Relaxed structures from a DFT study of an N vacancy near the interface of Si3N4 on the polar faces of Al0.25Ga0.75N

They can include metastable forms and reference structures, such as a clean host or a free molecule. Learned potentials proposed many of the starting structures, and made any amorphous part.

A periodic cell (Al20Ga55H21N145Si50, charge -4, net moment 1 μB), relaxed in r2SCAN:
291
Lattice="11.4786 0 0 -0.4415 11.4701 0 -0.3003 -0.2072 23.7841" pbc="T T T"
H 7.344 10.396 0.051
N 0.028 6.611 0.521
N 9.172 4.321 0.559
N 10.129 1.2 0.731
N 6.059 5.038 0.676
N 6.975 1.978 0.783
N 3.844 2.718 0.805
N 2.1 8.902 0.836
N 4.288 11.083 0.775
N 0.812 3.5 0.868
N 8.295 7.359 0.889
N 5.226 8.053 0.894
N 10.538 9.689 0.857
N 1.625 0.425 1.002
N 3.093 5.813 0.953
N 7.46 10.422 1.052
Ga 8.735 2.454 1.265
Ga 5.691 3.217 1.341
Ga 10.939 4.828 1.346
Ga 7.838 5.528 1.309
Ga 10.128 7.846 1.309
Ga 6.518 0.284 1.425
Ga 3.356 0.912 1.425
Al 0.369 1.672 1.403
Al 4.768 6.27 1.407
Ga 1.769 7.045 1.355
Al 0.817 10.193 1.423
Al 9.232 10.977 1.409
Ga 2.599 4.094 1.455
Ga 6.977 8.622 1.521
Ga 3.882 9.335 1.481
N 0.352 1.76 3.318
N 8.756 2.523 3.291
N 5.649 3.333 3.326
N 10.948 4.835 3.277
N 7.816 5.541 3.284
N 4.818 6.338 3.348
N 10.093 7.837 3.279
N 0.848 10.072 3.335
N 9.21 10.919 3.307
N 6.512 0.21 3.377
N 3.487 0.966 3.381
N 2.576 4.064 3.407
N 1.723 7.115 3.361
N 6.931 8.612 3.436
N 3.88 9.324 3.411
Ga 1.679 0.449 3.913
Ga 10.075 1.252 3.95
Ga 6.975 2.026 3.927
Ga 9.181 4.295 3.929
Al 6.089 5.064 3.929
Al 3.038 5.837 3.9
Ga 8.317 7.328 3.932
Ga 10.535 9.634 3.945
Ga 3.903 2.765 3.976
Ga 0.796 3.529 3.959
Ga -0.05 6.597 3.964
Al 5.204 8.082 3.993
Al 2.124 8.855 3.988
Ga 7.433 10.43 3.98
Ga 4.331 11.15 4.026
N 6.099 5.057 5.828
N 2.988 5.857 5.832
N 1.686 0.466 5.892
N 10.08 1.237 5.907
N 6.965 1.967 5.904
N 3.886 2.764 5.922
N 0.764 3.559 5.919
N 9.241 4.315 5.891
N -0.04 6.561 5.926
N 8.32 7.367 5.882
N 5.177 8.145 5.875
N 2.155 8.857 5.89
N 10.527 9.651 5.894
N 7.401 10.464 5.931
N 4.355 11.138 5.98
Al 6.53 0.226 6.532
Ga 0.371 1.749 6.549
Ga 8.742 2.513 6.507
Ga 5.658 3.277 6.526
Ga 2.558 4.064 6.512
Al 10.968 4.812 6.516
Ga 7.865 5.571 6.48
Ga 4.764 6.334 6.493
Al 1.707 7.102 6.478
Ga 10.097 7.871 6.521
Ga 6.966 8.648 6.494
Al 3.88 9.378 6.514
Ga 0.821 10.152 6.547
Ga 9.198 10.924 6.541
Ga 3.442 0.978 6.557
N 6.518 0.238 8.431
N 10.975 4.804 8.414
N 7.814 5.575 8.415
N 1.707 7.111 8.369
N 6.932 8.642 8.439
N 3.906 9.352 8.402
N 3.407 1.024 8.517
N 0.401 1.717 8.52
N 8.734 2.52 8.454
N 5.615 3.313 8.483
N 2.598 4.025 8.473
N 4.808 6.347 8.45
N 10.089 7.919 8.466
N 0.834 10.202 8.516
N 9.197 10.927 8.493
Ga 9.179 4.328 9.025
Al 6.09 5.07 9.028
Ga -0.056 6.616 9.025
Ga 8.299 7.376 9.016
Al 5.208 8.119 9.02
Ga 10.069 1.251 9.105
Ga 6.956 2.018 9.107
Al 3.886 2.779 9.104
Ga 0.829 3.531 9.129
Ga 3.006 5.832 9.079
Ga 2.141 8.871 9.11
Ga 7.41 10.43 9.084
Ga 4.296 11.16 9.067
Al 1.7 0.47 9.153
Ga 10.544 9.702 9.191
N 9.171 4.333 10.949
N 6.111 5.082 10.893
N -0.034 6.655 10.949
N 8.33 7.405 10.926
N 5.199 8.145 10.9
N 10.047 1.314 11.047
N 3.89 2.793 10.989
N 2.946 5.866 11.019
N 7.414 10.441 11.036
N 4.245 11.089 10.997
N 1.652 0.467 11.055
N 7.008 2.006 11.074
N 0.803 3.511 11.127
N 2.172 8.822 11.074
N 10.544 9.764 11.209
Ga 10.949 4.877 11.528
Ga 4.766 6.334 11.536
Ga 6.441 0.188 11.635
Al 0.334 1.718 11.637
Al 8.758 2.593 11.576
Ga 5.655 3.312 11.648
Ga 7.832 5.644 11.581
Ga 10.083 7.917 11.616
Ga 6.974 8.632 11.567
Al 3.917 9.318 11.609
Ga 3.437 1 11.709
Al 1.654 7.086 11.676
Ga 2.599 4.076 11.786
Ga 9.115 11.038 11.766
Ga 0.928 10.14 11.857
H 0.233 1.513 13.214
H 3.58 1.067 13.272
N 8.941 2.94 13.377
N 4.892 6.288 13.427
N 5.655 11.292 13.45
N 5.64 3.551 13.543
N 10.779 5.199 13.455
N 8.06 5.772 13.499
N 1.365 7.169 13.546
N 9.969 7.815 13.511
N 6.985 8.32 13.457
N 4.037 8.799 13.55
N 2.937 4.336 13.646
N 9.03 -0.028 13.784
H 6.595 3.751 13.828
N 1.556 9.84 13.783
H -0.028 4.532 13.874
Si 9.132 4.558 13.937
H 4.207 9.748 13.922
Si 8.37 7.414 14.024
Si 5.455 7.735 14.04
Si 4.563 4.78 14.139
Si -0.237 6.838 14.134
H 0.453 2.645 14.288
Si 2.374 8.367 14.293
H 9.351 10.963 14.324
Si 5.53 1.18 14.486
Si 8.812 1.697 14.543
Si 6.974 11.117 14.506
N 0.563 3.382 14.996
N 7.254 1.321 15.111
Si 2.197 3.89 15.109
Si 0.895 10.586 15.094
N 1.533 0.781 15.376
N 10.663 10.618 15.468
N 9.196 4.296 15.602
N 10.101 1.817 15.718
N 3.392 2.708 15.669
N 8.425 7.807 15.739
N 5.66 7.678 15.75
N 4.628 0.341 15.864
N 4.688 4.877 15.887
N -0.436 6.746 15.883
N 6.612 10.163 15.858
Si 10.618 3.432 16.019
N 2.791 8.068 15.964
Si -0.106 0.776 16.087
Si 3.038 1.156 16.149
H 9.02 5.068 16.232
N 1.936 5.243 16.249
Si 7.016 8.566 16.342
Si 4.601 3.356 16.749
Si 4.333 7.925 16.737
N 1.241 9.969 16.728
Si 9.74 7.501 16.8
H 6.498 2.067 16.925
Si 5.261 10.826 16.862
Si 3.444 5.386 17.033
Si 0.483 5.727 17.011
Si -0.418 10.148 17.098
N 4.223 9.531 17.432
N 11.065 4.183 17.468
Si 2.485 9.15 17.454
N 5.768 2.407 17.554
N -0.162 0.276 17.776
N 2.588 1.348 17.784
H 6.752 5.88 17.799
N 10.243 8.882 17.776
N 3.963 6.73 17.924
N 3.546 3.981 17.973
N 9.294 6.347 17.997
N 7.059 8.74 18.047
N 6.825 0.121 18.085
H 1.988 0.642 18.181
N 0.517 6.762 18.423
H 8.681 2.152 18.463
Si 2.826 2.715 18.773
Si 7.831 5.837 18.8
Si 7.361 10.352 18.773
N 9.616 2.184 18.859
Si 10.059 3.859 18.925
Si 5.86 1.348 19.064
Si 10.376 0.688 19.182
Si 10.51 6.448 19.24
N 2.073 8.845 19.189
N 8.988 10.667 19.331
N 8.407 4.379 19.431
Si 10.107 9.283 19.495
Si 6.486 8.094 19.607
Si 4.156 6.335 19.661
N 4.144 2.228 19.797
Si 1.497 7.297 19.784
N 5.026 -0.145 19.853
N 1.535 3.06 19.858
N 10.998 4.919 19.93
N 5.171 5.055 19.962
N 2.458 5.918 20.097
N 4.85 7.964 20.106
N 7.455 6.83 20.178
N 9.879 7.749 20.172
N 6.686 9.71 20.224
N 2.237 0.331 20.336
N 6.516 2.493 20.363
N -0.016 9.897 20.436
Si 1.738 10.073 20.442
Si 5.053 3.512 20.548
Si 1.205 4.661 20.477
Si 3.867 0.742 20.64
N 11.084 0.977 20.74
Si 4.794 9.706 20.683
Si 1.188 1.6 20.833
Si 7.59 3.736 20.877
H -0.368 10.775 20.856
Si 8.692 7.308 21.34
N 0.658 7.37 21.438
H 0.108 8.228 21.444
N 3.128 9.842 21.572
Si 7.295 10.028 21.825
N 8.481 0.159 22.096
N 4.419 3.664 22.179
N 0.818 4.79 22.199
N 9.557 5.918 22.177
N 8.219 8.661 22.234
H 7.71 0.786 22.343
N 4.142 0.941 22.318
N 5.543 10.098 22.3
N 1.738 2.228 22.372
H 5.341 6.244 22.376
Si 10.076 0.982 22.462
N 10.358 2.827 22.454
Si 9.168 4.135 22.538
Si -0.167 6.185 22.491
Si 5.675 4.814 22.624
Si 4.059 10.81 22.807
Si 3.454 2.405 22.858
Si 0.491 3.273 22.921
H 1.872 8.688 23.597
H 10.177 9.522 23.616
H 7.951 7.379 23.667
H 4.961 7.915 23.658

A periodic cell (Al20Ga55H21N145Si50, charge -3), relaxed in r2SCAN:
291
Lattice="11.4786 0 0 -0.4415 11.4701 0 -0.3003 -0.2072 23.7841" pbc="T T T"
H 7.269 10.305 0.016
N 10.243 1.153 0.476
N 9.182 4.338 0.543
N 0.046 6.619 0.515
N 7.008 1.965 0.733
N 6.076 5.035 0.675
N 3.865 2.717 0.812
N 2.13 8.891 0.822
N 10.576 9.664 0.812
N 4.309 11.079 0.766
N 1.658 0.407 0.938
N 0.817 3.513 0.862
N 3.112 5.807 0.937
N 8.313 7.358 0.883
N 5.248 8.046 0.891
N 7.477 10.412 0.998
Ga 8.762 2.466 1.219
Ga 5.722 3.206 1.337
Ga 7.848 5.532 1.322
Ga 10.148 7.835 1.317
Al 9.262 10.949 1.309
Ga 6.545 0.277 1.411
Ga 3.379 0.902 1.423
Al 0.427 1.669 1.354
Ga 10.947 4.843 1.357
Al 4.781 6.266 1.415
Ga 1.792 7.039 1.357
Al 0.849 10.179 1.401
Ga 2.621 4.096 1.464
Ga 6.996 8.614 1.526
Ga 3.905 9.328 1.478
N 8.791 2.503 3.234
N 9.234 10.925 3.222
N 0.369 1.743 3.265
N 5.674 3.317 3.316
N 10.965 4.829 3.28
N 7.83 5.53 3.284
N 4.833 6.325 3.349
N 10.107 7.83 3.276
N 0.869 10.065 3.311
N 6.531 0.201 3.356
N 3.5 0.953 3.372
N 2.592 4.053 3.407
N 1.742 7.104 3.357
N 6.949 8.604 3.434
N 3.899 9.314 3.405
Ga 1.694 0.437 3.909
Ga 10.099 1.236 3.925
Ga 7.003 2.011 3.916
Ga 0.808 3.512 3.95
Ga 9.199 4.279 3.92
Al 6.104 5.049 3.931
Al 3.052 5.826 3.91
Ga 8.333 7.317 3.938
Ga 10.55 9.635 3.919
Ga 3.922 2.751 3.972
Ga -0.032 6.59 3.966
Al 5.22 8.071 3.995
Al 2.141 8.845 3.982
Ga 7.462 10.426 3.956
Ga 4.35 11.138 4.019
N 6.111 5.037 5.829
N 3.002 5.841 5.839
N 1.7 0.453 5.883
N 10.098 1.219 5.883
N 6.982 1.95 5.896
N 3.901 2.746 5.92
N 0.777 3.538 5.912
N 9.252 4.296 5.883
N -0.026 6.546 5.925
N 8.33 7.347 5.885
N 5.189 8.125 5.878
N 2.167 8.843 5.886
N 10.538 9.641 5.874
N 7.419 10.449 5.913
N 4.37 11.12 5.975
Al 6.545 0.207 6.522
Ga 0.384 1.73 6.546
Ga 8.761 2.494 6.495
Ga 5.672 3.257 6.522
Ga 2.57 4.045 6.51
Al 10.98 4.795 6.507
Ga 7.875 5.55 6.483
Ga 4.779 6.313 6.499
Al 1.719 7.087 6.477
Ga 10.108 7.858 6.51
Ga 6.979 8.635 6.488
Al 3.892 9.36 6.512
Ga 0.831 10.139 6.539
Ga 9.211 10.91 6.532
Ga 3.456 0.96 6.554
N 6.527 0.214 8.43
N 8.749 2.499 8.447
N 10.984 4.785 8.409
N 7.814 5.548 8.426
N 1.717 7.091 8.371
N 6.937 8.622 8.44
N 3.915 9.326 8.406
N 3.417 1.001 8.524
N 0.412 1.696 8.525
N 5.621 3.286 8.489
N 2.606 4.004 8.48
N 4.821 6.314 8.467
N 10.095 7.899 8.458
N 0.844 10.189 8.516
N 9.204 10.91 8.49
Ga 9.191 4.307 9.018
Al 6.098 5.032 9.043
Ga -0.051 6.598 9.016
Ga 8.306 7.355 9.005
Al 5.216 8.089 9.018
Ga 10.081 1.231 9.103
Ga 6.974 1.996 9.084
Al 3.89 2.755 9.098
Ga 0.833 3.512 9.124
Ga 3.012 5.812 9.08
Ga 2.143 8.853 9.103
Ga 7.42 10.406 9.08
Ga 4.304 11.133 9.061
Al 1.711 0.452 9.16
Ga 10.552 9.681 9.178
N 9.18 4.311 10.949
N 6.112 5.006 10.939
N -0.035 6.637 10.946
N 8.328 7.376 10.92
N 5.199 8.09 10.906
N 3.891 2.767 11.001
N 2.946 5.845 11.034
N 7.414 10.415 11.049
N 4.249 11.05 11.008
N 1.674 0.458 11.084
N 10.058 1.295 11.054
N 7.027 1.983 11.064
N 0.807 3.495 11.132
N 2.168 8.801 11.076
N 10.551 9.746 11.203
Ga 10.952 4.863 11.523
Ga 4.767 6.279 11.541
Ga 6.451 0.171 11.598
Al 0.341 1.707 11.647
Al 8.775 2.576 11.576
Ga 5.657 3.234 11.624
Ga 7.846 5.618 11.578
Ga 10.081 7.902 11.6
Ga 6.972 8.599 11.556
Al 3.912 9.268 11.592
Ga 3.458 0.97 11.709
Al 1.645 7.072 11.674
Ga 2.588 4.06 11.776
Ga 9.126 11.017 11.758
Ga 0.924 10.121 11.856
H 0.235 1.539 13.231
H 3.672 1.129 13.285
N 6.076 0.044 13.437
N 8.931 2.945 13.386
N 4.98 6.128 13.441
N 6.954 8.283 13.446
N 10.767 5.201 13.457
N 8.046 5.763 13.503
N 1.349 7.166 13.549
N 9.953 7.813 13.5
N 4.033 8.707 13.538
N 5.555 3.167 13.731
N 2.922 4.297 13.656
N 8.992 0.016 13.83
N 1.558 9.85 13.803
H 6.527 3.429 13.937
H -0.041 4.537 13.877
Si 9.125 4.563 13.94
H 4.23 9.641 13.936
Si 8.358 7.41 14.014
Si 5.458 7.636 14.035
Si -0.257 6.842 14.129
Si 4.525 4.681 14.203
H 0.423 2.659 14.304
Si 2.349 8.363 14.298
H 9.297 10.985 14.366
Si 5.6 1.38 14.472
Si 6.933 11.209 14.507
Si 8.826 1.729 14.575
N 0.532 3.394 15.017
Si 2.151 3.916 15.125
Si 0.876 10.606 15.103
N 7.247 1.415 15.163
N 1.52 0.805 15.386
N 10.644 10.659 15.503
N 9.176 4.308 15.609
N 3.369 2.758 15.692
N 5.645 7.683 15.746
N 8.408 7.838 15.725
N 4.656 0.505 15.787
N 10.087 1.838 15.772
N 6.566 10.201 15.809
N 4.678 4.882 15.929
N -0.462 6.764 15.88
Si 10.595 3.457 16.047
N 2.767 8.078 15.969
Si -0.11 0.807 16.131
Si 3.02 1.201 16.14
H 8.983 5.081 16.233
N 1.908 5.277 16.241
Si 6.994 8.601 16.308
Si 4.318 7.965 16.722
N 1.223 9.994 16.736
Si 4.549 3.388 16.825
Si 9.714 7.525 16.793
Si 5.253 10.904 16.812
H 6.484 2.157 16.977
Si 3.405 5.425 17.047
Si 0.455 5.758 17.012
Si -0.428 10.172 17.121
Si 2.47 9.177 17.447
N 4.195 9.612 17.358
N 11.049 4.203 17.49
N 5.731 2.451 17.602
N -0.16 0.298 17.838
N 2.592 1.358 17.786
H 6.739 5.904 17.797
N 10.217 8.906 17.776
N 3.945 6.772 17.92
N 3.462 4.018 18.004
N 9.278 6.372 17.994
N 7.04 8.783 18.016
N 6.812 0.162 18.064
H 2.005 0.638 18.177
N 0.503 6.796 18.416
H 8.681 2.153 18.717
Si 7.339 10.384 18.748
Si 2.768 2.727 18.8
Si 7.817 5.857 18.798
N 9.659 2.198 18.991
Si 10.056 3.885 18.958
Si 5.844 1.37 19.077
Si 10.497 6.479 19.233
N 2.075 8.869 19.179
Si 10.376 0.671 19.264
N 8.392 4.394 19.429
N 8.968 10.679 19.357
Si 10.09 9.293 19.491
Si 6.473 8.126 19.583
Si 4.145 6.362 19.656
N 4.998 -0.106 19.835
N 4.09 2.269 19.823
Si 1.489 7.32 19.778
N 1.45 3.046 19.875
N 10.984 4.964 19.94
N 5.159 5.079 19.94
N 2.444 5.933 20.084
N 4.838 7.998 20.086
N 7.443 6.868 20.167
N 9.87 7.769 20.168
N 6.662 9.748 20.194
N 2.202 0.351 20.351
N 6.489 2.519 20.366
N -0.019 9.899 20.417
Si 1.735 10.086 20.437
Si 5.027 3.544 20.549
Si 1.183 4.685 20.477
Si 3.841 0.771 20.645
Si 4.782 9.738 20.667
N 11.049 0.903 20.944
Si 1.172 1.603 20.907
Si 7.553 3.775 20.887
H -0.384 10.719 20.924
Si 8.679 7.356 21.333
N 0.658 7.401 21.428
H 0.106 8.257 21.43
N 3.128 9.87 21.556
Si 7.283 10.083 21.785
N 8.435 0.258 22.03
N 4.411 3.693 22.184
N 0.824 4.833 22.196
N 9.547 5.974 22.179
N 8.229 8.736 22.198
N 4.129 0.959 22.318
N 5.543 10.139 22.274
Si 9.935 1.168 22.397
N 1.737 2.262 22.401
N 10.353 2.922 22.406
H 5.354 6.254 22.372
H 7.667 0.797 22.452
Si 9.146 4.218 22.53
Si -0.163 6.226 22.494
Si 5.676 4.826 22.638
Si 4.058 10.83 22.805
Si 3.465 2.427 22.873
Si 0.5 3.332 22.926
H 1.905 8.669 23.584
H 10.22 9.442 23.571
H 7.962 7.35 23.662
H 4.978 7.896 23.655

A periodic cell (Al20Ga55H21N145Si50, charge +1), relaxed in r2SCAN:
291
Lattice="11.4786 0 0 -0.4415 11.4701 0 -0.3003 -0.2072 23.7841" pbc="T T T"
H 7.17 10.336 0.003
N 10.197 1.201 0.389
N 0.042 6.602 0.51
N 5.782 5.074 0.638
N 6.919 1.986 0.739
N 3.222 5.74 0.727
N 3.737 2.705 0.79
N 0.694 3.534 0.819
N 9.081 4.324 0.799
N 2.126 8.88 0.806
N 10.535 9.656 0.788
N 4.274 11.097 0.758
N 1.617 0.394 0.938
N 8.247 7.358 0.852
N 5.217 8.064 0.969
N 7.437 10.439 0.973
Ga 8.672 2.54 1.213
Al 0.367 1.662 1.321
Ga 5.635 3.205 1.34
Ga 7.755 5.518 1.255
Ga 1.766 7.042 1.301
Ga 10.094 7.827 1.293
Al 9.23 10.976 1.258
Ga 6.511 0.297 1.427
Ga 10.79 4.828 1.359
Al 0.806 10.164 1.395
Ga 3.327 0.861 1.468
Ga 2.488 4.045 1.471
Ga 6.994 8.65 1.542
Ga 3.879 9.367 1.503
Al 4.788 6.356 1.656
N 0.33 1.746 3.241
N 9.205 10.93 3.188
N 8.736 2.473 3.256
N 5.614 3.328 3.311
N 10.933 4.837 3.294
N 7.724 5.56 3.278
N 1.75 7.074 3.278
N 10.072 7.823 3.252
N 0.836 10.053 3.301
N 6.491 0.203 3.363
N 3.457 0.959 3.387
N 2.542 4.086 3.374
N 6.92 8.619 3.443
N 3.869 9.331 3.419
N 4.752 6.342 3.465
Ga 1.642 0.433 3.914
Ga 10.06 1.234 3.925
Ga 6.96 2.012 3.925
Ga 9.13 4.288 3.862
Ga -0.062 6.587 3.947
Ga 8.291 7.313 3.939
Ga 10.51 9.634 3.901
Ga 3.875 2.759 3.982
Ga 0.745 3.515 3.95
Al 6.061 5.042 3.984
Al 2.988 5.821 4.005
Al 2.114 8.842 3.975
Ga 7.438 10.442 3.958
Ga 4.317 11.152 4.047
Al 5.196 8.117 4.05
N 9.219 4.303 5.848
N 1.67 0.451 5.88
N 10.076 1.222 5.879
N 6.95 1.958 5.894
N 3.864 2.755 5.916
N 0.754 3.537 5.901
N 6.077 5.037 5.859
N 2.964 5.839 5.882
N -0.042 6.56 5.903
N 8.313 7.352 5.882
N 5.172 8.136 5.91
N 2.142 8.835 5.876
N 10.511 9.646 5.854
N 7.402 10.457 5.908
N 4.343 11.129 5.987
Al 6.527 0.213 6.531
Ga 0.359 1.732 6.549
Ga 8.738 2.506 6.484
Ga 5.641 3.255 6.542
Ga 2.536 4.038 6.542
Al 10.951 4.8 6.487
Ga 7.856 5.552 6.484
Ga 4.757 6.32 6.533
Al 1.689 7.096 6.51
Ga 10.091 7.866 6.508
Ga 6.97 8.643 6.503
Al 3.866 9.366 6.533
Ga 0.805 10.135 6.538
Ga 9.193 10.914 6.534
Ga 3.426 0.964 6.564
N 6.523 0.214 8.432
N 8.744 2.503 8.434
N 10.979 4.792 8.391
N 7.814 5.555 8.422
N 1.712 7.096 8.389
N 6.938 8.625 8.444
N 3.906 9.33 8.418
N 3.408 1.003 8.524
N 0.406 1.7 8.518
N 5.613 3.284 8.493
N 2.597 4.005 8.49
N 4.814 6.317 8.482
N 10.096 7.906 8.453
N 0.834 10.187 8.512
N 9.201 10.91 8.485
Ga 9.189 4.313 9.014
Ga -0.055 6.6 9.024
Ga 8.309 7.359 9.014
Al 5.214 8.094 9.033
Ga 10.074 1.235 9.096
Ga 6.97 1.998 9.086
Al 3.884 2.756 9.115
Ga 0.824 3.517 9.128
Al 6.098 5.033 9.052
Ga 3.009 5.814 9.1
Ga 2.14 8.857 9.121
Ga 7.416 10.409 9.083
Ga 4.297 11.137 9.072
Al 1.703 0.451 9.165
Ga 10.547 9.686 9.184
N 9.195 4.319 10.938
N 6.129 5.005 10.945
N -0.013 6.643 10.948
N 8.351 7.386 10.925
N 5.214 8.093 10.92
N 10.066 1.296 11.041
N 3.898 2.767 11.014
N 2.968 5.841 11.047
N 7.423 10.416 11.044
N 4.258 11.053 11.013
N 1.679 0.451 11.09
N 7.034 1.984 11.058
N 0.819 3.497 11.13
N 2.18 8.805 11.086
N 10.556 9.75 11.209
Ga 10.969 4.868 11.519
Ga 6.459 0.174 11.598
Al 0.347 1.708 11.649
Al 8.784 2.582 11.559
Ga 5.668 3.233 11.632
Ga 7.863 5.625 11.578
Ga 4.788 6.28 11.56
Ga 10.109 7.896 11.617
Ga 6.99 8.601 11.566
Al 3.929 9.271 11.614
Ga 3.466 0.969 11.723
Al 1.673 7.069 11.684
Ga 9.128 11.025 11.743
Ga 2.604 4.06 11.798
Ga 0.945 10.116 11.867
H 0.229 1.527 13.232
H 3.679 1.123 13.296
N 6.095 0.032 13.437
N 8.949 2.949 13.362
N 10.817 5.192 13.451
N 8.093 5.78 13.494
N 5.029 6.127 13.457
N 10.03 7.803 13.518
N 7.006 8.299 13.459
N 1.423 7.138 13.567
N 4.08 8.697 13.569
N 5.588 3.159 13.741
N 2.966 4.294 13.681
N 9.027 -0.005 13.79
N 1.616 9.822 13.819
H 6.565 3.414 13.938
H 0.005 4.518 13.855
Si 9.163 4.565 13.912
Si 8.422 7.422 14.012
H 4.274 9.637 13.956
Si -0.178 6.819 14.143
Si 5.515 7.634 14.05
Si 4.572 4.681 14.219
H 0.496 2.665 14.299
Si 2.412 8.332 14.329
H 9.33 10.971 14.332
Si 5.639 1.372 14.474
Si 8.856 1.722 14.536
Si 6.965 11.195 14.489
N 0.592 3.391 15.024
N 7.29 1.402 15.15
Si 0.958 10.615 15.106
Si 2.207 3.916 15.154
N 1.573 0.822 15.366
N 10.726 10.647 15.506
N 9.224 4.314 15.578
N 10.122 1.828 15.72
N 8.498 7.879 15.718
N 4.686 0.502 15.802
N 3.421 2.778 15.75
N 5.717 7.686 15.764
N 6.61 10.212 15.816
N -0.335 6.752 15.915
Si 10.631 3.442 15.997
N 4.73 4.89 15.953
N 2.834 8.019 16.035
Si -0.068 0.813 16.09
Si 3.055 1.212 16.153
H 9.069 5.114 16.176
N 1.959 5.218 16.335
Si 7.069 8.62 16.296
Si 9.847 7.58 16.746
Si 4.409 7.952 16.77
N 1.337 10.052 16.763
Si 5.286 10.9 16.813
Si 4.612 3.4 16.853
H 6.511 2.131 17.017
Si 3.476 5.43 17.088
Si 0.486 5.663 17.083
Si -0.325 10.211 17.13
N 4.256 9.591 17.408
N 11.016 4.144 17.491
Si 2.525 9.147 17.47
N 5.753 2.427 17.633
H 6.718 6.315 17.617
N -0.133 0.339 17.822
N 2.575 1.406 17.791
N 10.398 8.893 17.776
N 9.385 6.432 17.912
N 4.102 6.727 18.004
N 7.109 8.812 18.009
N 6.825 0.176 18.078
N 3.603 4.06 18.111
H 1.975 0.693 18.178
H 8.607 1.925 18.276
Si 7.851 6.01 18.491
Si 9.737 3.816 18.682
N 8.005 4.316 18.672
N 0.577 6.446 18.654
Si 7.372 10.407 18.731
N 9.429 2.121 18.849
Si 2.797 2.757 18.793
Si 5.824 1.356 19.087
Si 10.309 0.685 19.189
N 2.075 8.763 19.198
Si 10.452 6.365 19.285
N 9.003 10.646 19.303
Si 10.155 9.28 19.458
Si 6.584 8.157 19.567
Si 4.412 6.362 19.725
N 4.998 -0.107 19.846
N 4.083 2.222 19.831
Si 1.598 7.172 19.87
N 1.61 3.132 20.002
N 10.233 4.799 20.007
N 7.556 6.838 20.05
N 9.951 7.762 20.144
Si 7.224 4.065 20.19
N 5.508 4.961 20.203
N 4.984 7.968 20.158
N 6.677 9.784 20.18
N 2.145 0.333 20.332
N 2.791 5.943 20.32
N 6.44 2.538 20.434
Si 1.72 10.045 20.419
N -0.018 9.894 20.457
Si 3.781 0.715 20.624
Si 4.939 3.422 20.68
Si 4.829 9.748 20.664
N 10.948 0.988 20.85
Si 1.089 1.602 20.843
H -0.383 10.727 20.928
Si 2.09 4.503 21.022
Si 8.739 7.424 21.287
H 0.219 8.227 21.401
Si 9.313 4.471 21.473
N 0.755 7.359 21.466
N 3.14 9.897 21.529
Si 7.285 10.13 21.767
N 8.362 0.319 21.954
N 3.668 3.828 22.061
H 7.551 0.877 22.248
N 0.84 4.813 22.189
N 9.587 6.086 22.159
N 8.234 8.777 22.151
N 4.048 0.999 22.305
Si 9.793 1.282 22.312
N 10.12 3.059 22.265
N 5.543 10.181 22.273
N 1.449 2.147 22.441
H 4.429 6.314 22.433
Si -0.136 6.245 22.497
Si 4.046 10.848 22.798
Si 3.124 2.271 22.909
Si 0.264 3.337 22.88
Si 4.156 5.13 23.252
H 10.189 9.43 23.547
H 7.906 7.356 23.632
H 1.91 8.697 23.568
H 4.938 7.857 23.731
